Relaxed structures from a DFT study of Al(acac)I adsorbed on Al/Sc-terminated Al3Sc(111)

They can include metastable forms and reference structures, such as a clean host or a free molecule. Learned potentials proposed many of the starting structures, and made any amorphous part.

A slab (Al49C5H7IO2Sc16), relaxed in rev-vdW-DF2 with the first 32 atoms held:
80
Lattice="11.5808 0 0 -5.7904 10.0292 0 0 0 25" pbc="T T F"
Sc 0 0 6
Al 2.895 0 6
Sc 5.79 0 6
Al 8.686 0 6
Al -1.448 2.507 6
Al 1.448 2.507 6
Al 4.343 2.507 6
Al 7.238 2.507 6
Sc -2.895 5.015 6
Al 0 5.015 6
Sc 2.895 5.015 6
Al 5.79 5.015 6
Al -4.343 7.522 6
Al -1.448 7.522 6
Al 1.448 7.522 6
Al 4.343 7.522 6
Al 1.448 0.836 8.364
Al 4.343 0.836 8.364
Al 7.238 0.836 8.364
Al 10.133 0.836 8.364
Sc 0 3.343 8.364
Al 2.895 3.343 8.364
Sc 5.79 3.343 8.364
Al 8.686 3.343 8.364
Al -1.448 5.85 8.364
Al 1.448 5.85 8.364
Al 4.343 5.85 8.364
Al 7.238 5.85 8.364
Sc -2.895 8.358 8.364
Al 0 8.358 8.364
Sc 2.895 8.358 8.364
Al 5.79 8.358 8.364
Sc 8.678 1.681 10.686
Al 1.434 4.176 10.733
Sc 0.018 6.702 10.716
Al 2.911 6.696 10.726
Sc 5.782 6.681 10.697
Al 4.308 9.177 10.747
Al -0.011 1.713 10.768
Sc 2.885 1.674 10.768
Al 5.794 1.69 10.795
Al -1.416 4.186 10.807
Al 4.374 4.162 10.76
Al 7.217 4.172 10.786
Al -2.884 6.726 10.817
Al -4.323 9.178 10.761
Al -1.455 9.2 10.752
Al 1.462 9.204 10.791
Sc 11.561 0 13.036
Sc 2.878 5.026 13.04
Al 1.471 7.523 13.107
Sc 5.776 -0.001 13.197
Al 8.689 0.018 13.214
Al 7.229 2.531 13.224
Al 10.131 2.478 13.181
Al 4.356 2.586 13.207
Sc -2.876 5.036 13.157
Al 4.31 7.531 13.201
Al 7.175 7.547 13.183
Al -2.946 9.954 13.234
Al 1.401 2.533 13.296
Al 0.033 4.992 13.281
Al 5.761 5.003 13.276
Al -1.473 7.569 13.282
O -1.322 5.93 14.122
Al 1.255 8.536 15.534
O 2.959 8.905 16.23
I 5.461 0.469 16.259
H -0.464 5.698 16.281
H 5.397 7.674 16.534
C 1.162 7.001 16.809
C 3.354 7.944 16.998
C 0.081 6.051 17.17
C 2.424 6.915 17.352
C 4.781 7.944 17.414
H 5.092 8.954 17.718
H 0.432 5.189 17.761
H -0.678 6.591 17.767
H 2.747 6.119 18.034
H 4.978 7.221 18.214

A slab (Al49C5H7IO2Sc16), relaxed in rev-vdW-DF2 with the first 32 atoms held:
80
Lattice="11.5808 0 0 -5.7904 10.0292 0 0 0 25" pbc="T T F"
Sc 0 0 6
Al 2.895 0 6
Sc 5.79 0 6
Al 8.686 0 6
Al -1.448 2.507 6
Al 1.448 2.507 6
Al 4.343 2.507 6
Al 7.238 2.507 6
Sc -2.895 5.015 6
Al 0 5.015 6
Sc 2.895 5.015 6
Al 5.79 5.015 6
Al -4.343 7.522 6
Al -1.448 7.522 6
Al 1.448 7.522 6
Al 4.343 7.522 6
Al 1.448 0.836 8.364
Al 4.343 0.836 8.364
Al 7.238 0.836 8.364
Al 10.133 0.836 8.364
Sc 0 3.343 8.364
Al 2.895 3.343 8.364
Sc 5.79 3.343 8.364
Al 8.686 3.343 8.364
Al -1.448 5.85 8.364
Al 1.448 5.85 8.364
Al 4.343 5.85 8.364
Al 7.238 5.85 8.364
Sc -2.895 8.358 8.364
Al 0 8.358 8.364
Sc 2.895 8.358 8.364
Al 5.79 8.358 8.364
Sc 8.678 1.68 10.686
Al 1.433 4.175 10.733
Sc 0.017 6.702 10.716
Al 2.911 6.696 10.726
Sc 5.782 6.68 10.697
Al 4.306 9.177 10.748
Al -0.012 1.712 10.768
Sc 2.885 1.674 10.768
Al 5.794 1.69 10.795
Al -1.416 4.186 10.806
Al 4.374 4.161 10.76
Al 7.216 4.171 10.785
Al -2.884 6.726 10.816
Al -4.324 9.178 10.761
Al -1.456 9.2 10.753
Al 1.461 9.204 10.791
Sc 11.56 0 13.037
Sc 2.877 5.025 13.04
Al 1.472 7.525 13.105
Al 8.689 0.016 13.217
Al 7.229 2.53 13.223
Al 10.13 2.478 13.182
Al 4.355 2.585 13.207
Sc -2.878 5.035 13.155
Al 4.309 7.531 13.205
Al 7.174 7.547 13.182
Al -2.947 9.954 13.234
Sc -0.015 10.028 13.199
Al 1.4 2.534 13.296
Al 0.032 4.993 13.28
Al 5.759 5.002 13.276
Al -1.474 7.569 13.279
O -1.325 5.931 14.12
Al 1.211 8.496 15.54
O 2.92 8.83 16.239
I 5.468 0.471 16.26
H -0.556 5.682 16.287
H 5.335 7.575 16.553
C 1.082 6.966 16.818
C 3.292 7.864 17.012
C -0.018 6.038 17.179
C 2.34 6.857 17.366
C 4.718 7.838 17.434
H 0.313 5.178 17.784
H -0.777 6.596 17.759
H 5.04 8.839 17.755
H 2.643 6.056 18.052
H 4.901 7.101 18.225

A slab (Al49C5H7IO2Sc16), relaxed in rev-vdW-DF2 with the first 32 atoms held:
80
Lattice="11.5808 0 0 -5.7904 10.0292 0 0 0 25" pbc="T T F"
Sc 0 0 6
Al 2.895 0 6
Sc 5.79 0 6
Al 8.686 0 6
Al -1.448 2.507 6
Al 1.448 2.507 6
Al 4.343 2.507 6
Al 7.238 2.507 6
Sc -2.895 5.015 6
Al 0 5.015 6
Sc 2.895 5.015 6
Al 5.79 5.015 6
Al -4.343 7.522 6
Al -1.448 7.522 6
Al 1.448 7.522 6
Al 4.343 7.522 6
Al 1.448 0.836 8.364
Al 4.343 0.836 8.364
Al 7.238 0.836 8.364
Al 10.133 0.836 8.364
Sc 0 3.343 8.364
Al 2.895 3.343 8.364
Sc 5.79 3.343 8.364
Al 8.686 3.343 8.364
Al -1.448 5.85 8.364
Al 1.448 5.85 8.364
Al 4.343 5.85 8.364
Al 7.238 5.85 8.364
Sc -2.895 8.358 8.364
Al 0 8.358 8.364
Sc 2.895 8.358 8.364
Al 5.79 8.358 8.364
Sc 2.911 1.673 10.706
Al 5.797 1.692 10.745
Sc 8.664 1.661 10.694
Al 1.441 4.207 10.74
Sc 5.79 6.687 10.707
Al -1.454 9.177 10.736
Al -0.024 1.671 10.76
Al -1.437 4.148 10.768
Al 4.339 4.191 10.779
Al 7.187 4.154 10.771
Al -2.904 6.717 10.774
Sc -0.011 6.687 10.753
Al 2.901 6.706 10.816
Al -4.309 9.185 10.823
Al 1.484 9.164 10.768
Al 4.317 9.177 10.792
Al 1.37 2.492 12.957
Sc 0.006 10.014 13.04
Al 4.441 2.48 13.089
Sc 8.665 5.015 13.065
Sc 11.568 0.004 13.157
Al 10.072 2.519 13.183
Al -0.055 5.024 13.172
Al 5.8 4.979 13.201
Al 7.237 7.513 13.229
Al 2.953 0.003 13.296
Al 7.218 2.503 13.256
Sc 2.869 4.961 13.305
Al 4.322 7.519 13.262
Al -1.507 7.557 13.279
Al 1.473 7.558 13.251
Al 2.881 10.004 13.257
O 1.573 1.064 14.233
Al 0.894 3.816 15.33
O 2.688 4.337 15.441
C 1.478 1.845 15.628
H 5.338 4.22 15.942
H -0.367 0.777 16.045
C 3.392 3.332 16.074
C 2.844 2.089 16.15
C 0.632 0.937 16.49
H -4.673 9.984 16.638
H 3.39 1.302 16.683
C 4.675 3.758 16.693
H 5.196 2.909 17.152
I -0.539 4.741 17.209
H 0.474 1.396 17.478
H 4.476 4.524 17.46

A slab (Al49C5H7IO2Sc16), relaxed in rev-vdW-DF2 with the first 32 atoms held:
80
Lattice="11.5808 0 0 -5.7904 10.0292 0 0 0 25" pbc="T T F"
Sc 0 0 6
Al 2.895 0 6
Sc 5.79 0 6
Al 8.686 0 6
Al -1.448 2.507 6
Al 1.448 2.507 6
Al 4.343 2.507 6
Al 7.238 2.507 6
Sc -2.895 5.015 6
Al 0 5.015 6
Sc 2.895 5.015 6
Al 5.79 5.015 6
Al -4.343 7.522 6
Al -1.448 7.522 6
Al 1.448 7.522 6
Al 4.343 7.522 6
Al 1.448 0.836 8.364
Al 4.343 0.836 8.364
Al 7.238 0.836 8.364
Al 10.133 0.836 8.364
Sc 0 3.343 8.364
Al 2.895 3.343 8.364
Sc 5.79 3.343 8.364
Al 8.686 3.343 8.364
Al -1.448 5.85 8.364
Al 1.448 5.85 8.364
Al 4.343 5.85 8.364
Al 7.238 5.85 8.364
Sc -2.895 8.358 8.364
Al 0 8.358 8.364
Sc 2.895 8.358 8.364
Al 5.79 8.358 8.364
Al 5.793 1.682 10.729
Sc 8.677 1.666 10.717
Sc -0.01 6.697 10.703
Sc 5.786 6.688 10.686
Al -1.458 9.189 10.729
Al -0.019 1.671 10.752
Sc 2.891 1.695 10.795
Al -1.414 4.16 10.767
Al 1.427 4.188 10.784
Al 4.358 4.175 10.785
Al 7.205 4.162 10.764
Al -2.9 6.73 10.766
Al 2.894 6.694 10.789
Al -4.34 9.187 10.778
Al 1.473 9.171 10.76
Al 4.321 9.173 10.778
Sc 5.757 0.011 13.049
Sc -2.887 5.012 13.04
Al -2.934 9.907 13.095
Al 7.222 2.513 13.217
Al 10.117 2.53 13.188
Al -0.024 5.025 13.169
Sc 2.926 4.978 13.178
Al 5.84 5.026 13.171
Al -1.459 7.523 13.244
Al 4.308 7.507 13.189
Al 7.237 7.467 13.227
Al 1.44 7.551 13.234
Al 2.821 9.977 13.19
Sc 5.752 9.989 13.159
Al 1.281 2.55 13.253
Al 4.384 2.573 13.261
O 1.957 2.54 15.066
C 3.232 3.254 15.101
H 2.316 5.3 15.26
Al 1.843 0.729 15.362
C 4.328 2.473 15.744
H 5.275 3.014 15.821
C 3.015 4.592 15.785
H 3.965 5.111 15.97
I 11.116 0.056 16.323
C 4.276 1.254 16.381
O 3.176 0.5 16.495
H -0.084 9.695 16.478
H 2.505 4.423 16.749
H 6.383 1.274 16.888
C 5.5 0.629 16.978
H 5.321 0.397 18.04

A slab (Al49C5H7IO2Sc16), relaxed in rev-vdW-DF2 with the first 32 atoms held:
80
Lattice="11.5808 0 0 -5.7904 10.0292 0 0 0 25" pbc="T T F"
Sc 0 0 6
Al 2.895 0 6
Sc 5.79 0 6
Al 8.686 0 6
Al -1.448 2.507 6
Al 1.448 2.507 6
Al 4.343 2.507 6
Al 7.238 2.507 6
Sc -2.895 5.015 6
Al 0 5.015 6
Sc 2.895 5.015 6
Al 5.79 5.015 6
Al -4.343 7.522 6
Al -1.448 7.522 6
Al 1.448 7.522 6
Al 4.343 7.522 6
Al 1.448 0.836 8.364
Al 4.343 0.836 8.364
Al 7.238 0.836 8.364
Al 10.133 0.836 8.364
Sc 0 3.343 8.364
Al 2.895 3.343 8.364
Sc 5.79 3.343 8.364
Al 8.686 3.343 8.364
Al -1.448 5.85 8.364
Al 1.448 5.85 8.364
Al 4.343 5.85 8.364
Al 7.238 5.85 8.364
Sc -2.895 8.358 8.364
Al 0 8.358 8.364
Sc 2.895 8.358 8.364
Al 5.79 8.358 8.364
Al 5.804 1.688 10.739
Sc 8.686 1.663 10.712
Sc -0.02 6.737 10.669
Sc 5.782 6.676 10.689
Al -1.465 9.188 10.729
Al -0.017 1.671 10.772
Sc 2.886 1.684 10.764
Al -1.443 4.179 10.792
Al 1.408 4.188 10.79
Al 4.358 4.18 10.782
Al 7.209 4.16 10.8
Al -2.923 6.701 10.784
Al 2.892 6.694 10.783
Al -4.316 9.169 10.8
Al 1.493 9.175 10.761
Al 4.322 9.16 10.761
Al -0.052 5.299 13.028
Sc 0.023 10.005 13.037
Al 1.426 2.422 13.141
Al 10.058 2.36 13.137
Al 4.487 2.461 13.086
Sc 5.776 9.96 13.122
Al 7.212 2.474 13.205
Sc 2.835 4.953 13.209
Al 5.771 4.981 13.233
Sc 8.707 4.974 13.238
Al 4.325 7.477 13.249
Al 7.231 7.455 13.164
Al -1.53 7.606 13.2
Al 1.492 7.551 13.214
Al 2.889 9.949 13.249
Al -2.817 9.984 13.195
O 1.589 0.833 14.37
O 2.008 3.497 14.534
Al -0.671 3.861 15.072
C 1.497 0.916 15.78
C 1.237 3.457 15.781
H -4.979 8.929 16.123
H 1.664 5.538 16.235
H -3.223 9.133 16.222
C 1.324 2.103 16.389
I -2.67 4.829 16.451
C -4.185 9.621 16.458
C 1.77 4.545 16.702
H 2.839 4.373 16.923
H 1.219 2.068 17.476
H -4.258 9.741 17.546
H 1.216 4.559 17.652
